Relaxed crystal structures

AsI3 (R-3), relaxed in r2SCAN:
{"group": "R-3", "cell": {"a": 7.368, "c": 21.8}, "sites": [["As", "6c", 0, 0, 0.1924], ["I", "18f", 0.3498, 0.3273, 0.0838]]}

Li3As (P63/mmc), relaxed in SCAN:
{"group": "P6_3/mmc", "cell": {"a": 4.345, "c": 7.756}, "sites": [["As", "2c", "1/3", "2/3", 0.25], ["Li", "2b", 0, 0, 0.25], ["Li", "4f", "1/3", "2/3", 0.5846]]}

AsF5 (P63/mmc), relaxed in r2SCAN:
{"group": "P6_3/mmc", "cell": {"a": 5.698, "c": 6.292}, "sites": [["As", "2c", "1/3", "2/3", 0.25], ["F", "6h", 0.1634, 0.3268, 0.25], ["F", "4f", "1/3", "2/3", 0.5232]]}

Cs2As3 (Fmmm), relaxed in SCAN:
{"group": "Fmmm", "cell": {"a": 9.715, "b": 15.757, "c": 10.504}, "sites": [["Cs", "8f", 0.25, 0.25, 0.25], ["Cs", "8i", 0, 0, 0.2727], ["As", "8h", 0, 0.1522, 0], ["As", "16o", 0.2121, 0.0756, 0]]}

Na3AlAs2 (Ibam), relaxed in SCAN:
{"group": "Ibam", "cell": {"a": 6.892, "b": 13.509, "c": 6.157}, "sites": [["Na", "8j", 0.3106, 0.3118, 0], ["Na", "4b", 0.5, 0, 0.25], ["Al", "4a", 0, 0, 0.25], ["As", "8j", 0.2017, 0.1036, 0]]}

AlAsO4 (Cmmm), relaxed in SCAN:
{"group": "Cmmm", "cell": {"a": 6.326, "b": 5.985, "c": 2.825}, "sites": [["Al", "2a", 0, 0, 0], ["As", "2c", 0.5, 0, 0.5], ["O", "4g", 0.3096, 0, 0], ["O", "4j", 0, 0.1998, 0.5]]}
